Relaxed surfaces of ScCoP (Pnma)

Miller indices refer to the conventional cell with roughly a = 6.3 Å, b = 3.8 Å, c = 6.9 Å. A slab's termination, or an adsorbate's site, needn't be the most stable one. Unless it was free, the lattice is the bulk crystal's, which may come from another functional.

A (101) slab (8 Co, 8 P and 8 Sc atoms, net moment 5.2 μB), relaxed in r2SCAN:
24
Lattice="3.7845 0 0 0 9.3377 0 0 0 22.6304" pbc="T T F"
P 0.946 6.743 7.544
Sc 0.946 4.016 7.62
Sc 2.838 8.704 7.568
Co 2.838 2.183 8.296
P 0.946 1.106 8.377
Co 2.838 6.212 8.593
Co 0.946 8.172 9.39
P 2.838 4.034 9.47
Co 0.946 2.922 10.055
Sc 2.838 0.921 10.438
Sc 0.946 5.676 10.448
P 2.838 7.56 10.509
P 0.946 1.778 12.122
Sc 2.838 3.662 12.183
Sc 0.946 8.417 12.192
Co 2.838 6.416 12.576
Co 2.838 1.166 13.241
P 0.946 5.304 13.16
Co 0.946 3.125 14.037
Co 0.946 7.155 14.335
P 2.838 8.232 14.253
Sc 2.838 5.322 15.011
Sc 0.946 0.634 15.063
P 2.838 2.595 15.087

A (101) slab with H added as an adsorbate (16 Co, 1 H, 16 P and 16 Sc atoms, net moment 11.5 μB), relaxed in r2SCAN with the first 24 atoms held:
49
Lattice="7.569 0 0 0 9.3377 0 0 0 22.6304" pbc="T T F"
P 0.946 6.743 6.294
P 4.731 6.743 6.294
Sc 2.838 8.704 6.318
Sc 6.623 8.704 6.318
Sc 0.946 4.016 6.37
Sc 4.731 4.016 6.37
Co 2.838 2.183 7.046
Co 6.623 2.183 7.046
P 0.946 1.106 7.127
P 4.731 1.106 7.127
Co 2.838 6.212 7.343
Co 6.623 6.212 7.343
Co 0.946 8.172 8.14
Co 4.731 8.172 8.14
P 2.838 4.034 8.22
P 6.623 4.034 8.22
Co 0.946 2.922 8.805
Co 4.731 2.922 8.805
Sc 2.838 0.921 9.188
Sc 6.623 0.921 9.188
Sc 0.946 5.676 9.198
Sc 4.731 5.676 9.198
P 2.838 7.56 9.259
P 6.623 7.56 9.259
P 0.946 1.778 10.861
P 4.731 1.775 10.87
Sc 2.845 3.66 10.933
Sc 6.617 3.66 10.933
Sc 4.731 8.416 10.946
Sc 0.946 8.419 10.966
Co 2.833 6.427 11.352
Co 6.628 6.427 11.352
P 0.946 5.291 11.854
P 4.731 5.301 11.948
Co 2.831 1.155 11.982
Co 6.631 1.155 11.982
Co 0.946 3.109 12.774
Co 4.731 3.102 12.79
P 2.836 8.247 12.967
P 6.625 8.247 12.967
Co 4.731 7.164 13.113
Co 0.946 7.096 13.187
Sc 0.946 0.626 13.832
Sc 4.731 0.615 13.813
P 2.834 2.579 13.829
P 6.627 2.579 13.829
Sc 2.788 5.303 13.783
Sc 6.673 5.303 13.783
H 0.946 6.237 14.586

A (101) slab with S added as an adsorbate (16 Co, 16 P, 1 S and 16 Sc atoms, net moment 12.3 μB), relaxed in r2SCAN with the first 24 atoms held:
49
Lattice="7.569 0 0 0 9.3377 0 0 0 22.6304" pbc="T T F"
P 0.946 6.743 6.294
P 4.731 6.743 6.294
Sc 2.838 8.704 6.318
Sc 6.623 8.704 6.318
Sc 0.946 4.016 6.37
Sc 4.731 4.016 6.37
Co 2.838 2.183 7.046
Co 6.623 2.183 7.046
P 0.946 1.106 7.127
P 4.731 1.106 7.127
Co 2.838 6.212 7.343
Co 6.623 6.212 7.343
Co 0.946 8.172 8.14
Co 4.731 8.172 8.14
P 2.838 4.034 8.22
P 6.623 4.034 8.22
Co 0.946 2.922 8.805
Co 4.731 2.922 8.805
Sc 2.838 0.921 9.188
Sc 6.623 0.921 9.188
Sc 0.946 5.676 9.198
Sc 4.731 5.676 9.198
P 2.838 7.56 9.259
P 6.623 7.56 9.259
P 0.946 1.787 10.842
P 4.731 1.787 10.851
Sc 2.845 3.674 10.937
Sc 6.617 3.674 10.937
Sc 4.731 8.424 10.934
Sc 0.946 8.424 10.967
Co 2.837 6.43 11.372
Co 6.624 6.43 11.372
Co 2.833 1.153 11.944
Co 6.629 1.153 11.944
P 0.946 5.303 11.883
P 4.731 5.298 12.009
Co 0.946 3.055 12.761
Co 4.731 3.056 12.781
P 2.849 8.327 12.883
P 6.612 8.327 12.883
Co 4.731 7.187 13.146
Co 0.946 7.16 13.243
P 2.833 2.498 13.82
P 6.628 2.498 13.82
Sc 0.946 0.605 13.899
Sc 4.731 0.612 13.868
Sc 2.722 5.163 13.876
Sc 6.739 5.163 13.876
S 0.946 6.15 15.316

A (101) slab with H2O added as an adsorbate (16 Co, 2 H, 1 O, 16 P and 16 Sc atoms, net moment 10.5 μB), relaxed in r2SCAN with the first 24 atoms held:
51
Lattice="7.569 0 0 0 9.3377 0 0 0 22.6304" pbc="T T F"
P 0.946 6.743 6.294
P 4.731 6.743 6.294
Sc 2.838 8.704 6.318
Sc 6.623 8.704 6.318
Sc 0.946 4.016 6.37
Sc 4.731 4.016 6.37
Co 2.838 2.183 7.046
Co 6.623 2.183 7.046
P 0.946 1.106 7.127
P 4.731 1.106 7.127
Co 2.838 6.212 7.343
Co 6.623 6.212 7.343
Co 0.946 8.172 8.14
Co 4.731 8.172 8.14
P 2.838 4.034 8.22
P 6.623 4.034 8.22
Co 0.946 2.922 8.805
Co 4.731 2.922 8.805
Sc 2.838 0.921 9.188
Sc 6.623 0.921 9.188
Sc 0.946 5.676 9.198
Sc 4.731 5.676 9.198
P 2.838 7.56 9.259
P 6.623 7.56 9.259
P 0.945 1.781 10.867
P 4.731 1.78 10.867
Sc 2.838 3.665 10.933
Sc 6.623 3.67 10.939
Sc 0.942 8.417 10.936
Sc 4.734 8.417 10.936
Co 2.838 6.428 11.326
Co 6.623 6.413 11.33
P 0.959 5.312 11.926
P 4.718 5.312 11.926
Co 2.838 1.158 11.979
Co 6.623 1.168 11.988
Co 0.948 3.121 12.784
Co 4.728 3.12 12.784
P 6.623 8.232 12.994
P 2.838 8.252 12.967
Co 0.948 7.173 13.092
Co 4.729 7.172 13.093
Sc 0.94 0.631 13.804
Sc 4.736 0.631 13.804
P 2.838 2.561 13.827
P 6.623 2.6 13.834
Sc 2.838 5.247 13.818
Sc 6.623 5.324 13.761
H 2.073 6.843 15.582
H 3.605 6.836 15.59
O 2.835 6.268 15.813

A (101) slab with H2O added as an adsorbate (16 Co, 2 H, 1 O, 16 P and 16 Sc atoms, net moment 10.5 μB), relaxed in r2SCAN with the first 24 atoms held:
51
Lattice="7.569 0 0 0 9.3377 0 0 0 22.6304" pbc="T T F"
P 0.946 6.743 6.294
P 4.731 6.743 6.294
Sc 2.838 8.704 6.318
Sc 6.623 8.704 6.318
Sc 0.946 4.016 6.37
Sc 4.731 4.016 6.37
Co 2.838 2.183 7.046
Co 6.623 2.183 7.046
P 0.946 1.106 7.127
P 4.731 1.106 7.127
Co 2.838 6.212 7.343
Co 6.623 6.212 7.343
Co 0.946 8.172 8.14
Co 4.731 8.172 8.14
P 2.838 4.034 8.22
P 6.623 4.034 8.22
Co 0.946 2.922 8.805
Co 4.731 2.922 8.805
Sc 2.838 0.921 9.188
Sc 6.623 0.921 9.188
Sc 0.946 5.676 9.198
Sc 4.731 5.676 9.198
P 2.838 7.56 9.259
P 6.623 7.56 9.259
P 0.946 1.781 10.861
P 4.731 1.781 10.873
Sc 2.843 3.668 10.936
Sc 6.618 3.669 10.936
Sc 0.946 8.429 10.925
Sc 4.731 8.413 10.946
Co 2.848 6.414 11.325
Co 6.613 6.413 11.325
P 0.946 5.305 11.901
P 4.73 5.308 11.942
Co 2.842 1.174 11.993
Co 6.619 1.174 11.993
Co 0.946 3.104 12.759
Co 4.731 3.134 12.8
Co 0.946 7.211 12.997
P 2.848 8.242 13.008
P 6.613 8.242 13.008
Co 4.73 7.149 13.108
Sc 0.946 0.633 13.8
Sc 4.731 0.634 13.813
P 2.837 2.587 13.847
P 6.624 2.588 13.848
Sc 2.783 5.327 13.787
Sc 6.677 5.327 13.786
H 0.939 3.93 15.181
O 0.942 4.886 15.442
H 0.936 4.927 16.407

A (101) slab with NH3 added as an adsorbate (16 Co, 3 H, 1 N, 16 P and 16 Sc atoms, net moment 10.5 μB), relaxed in r2SCAN with the first 24 atoms held:
52
Lattice="7.569 0 0 0 9.3377 0 0 0 22.6304" pbc="T T F"
P 0.946 6.743 6.294
P 4.731 6.743 6.294
Sc 2.838 8.704 6.318
Sc 6.623 8.704 6.318
Sc 0.946 4.016 6.37
Sc 4.731 4.016 6.37
Co 2.838 2.183 7.046
Co 6.623 2.183 7.046
P 0.946 1.106 7.127
P 4.731 1.106 7.127
Co 2.838 6.212 7.343
Co 6.623 6.212 7.343
Co 0.946 8.172 8.14
Co 4.731 8.172 8.14
P 2.838 4.034 8.22
P 6.623 4.034 8.22
Co 0.946 2.922 8.805
Co 4.731 2.922 8.805
Sc 2.838 0.921 9.188
Sc 6.623 0.921 9.188
Sc 0.946 5.676 9.198
Sc 4.731 5.676 9.198
P 2.838 7.56 9.259
P 6.623 7.56 9.259
P 0.945 1.778 10.872
P 4.731 1.778 10.872
Sc 2.838 3.662 10.935
Sc 6.623 3.666 10.936
Sc 0.946 8.415 10.94
Sc 4.731 8.414 10.94
Co 2.838 6.429 11.314
Co 6.623 6.412 11.323
P 0.959 5.307 11.914
P 4.718 5.307 11.914
Co 2.838 1.163 11.989
Co 6.623 1.169 11.998
Co 0.946 3.123 12.791
Co 4.73 3.123 12.791
P 2.838 8.227 12.996
P 6.623 8.232 12.999
Co 0.944 7.162 13.083
Co 4.733 7.162 13.083
Sc 6.623 5.321 13.739
Sc 0.945 0.628 13.801
Sc 4.732 0.628 13.801
P 2.838 2.571 13.839
Sc 2.839 5.291 13.816
P 6.623 2.6 13.857
N 2.843 5.415 16.141
H 2.846 6.387 16.431
H 2.023 4.966 16.536
H 3.659 4.96 16.537
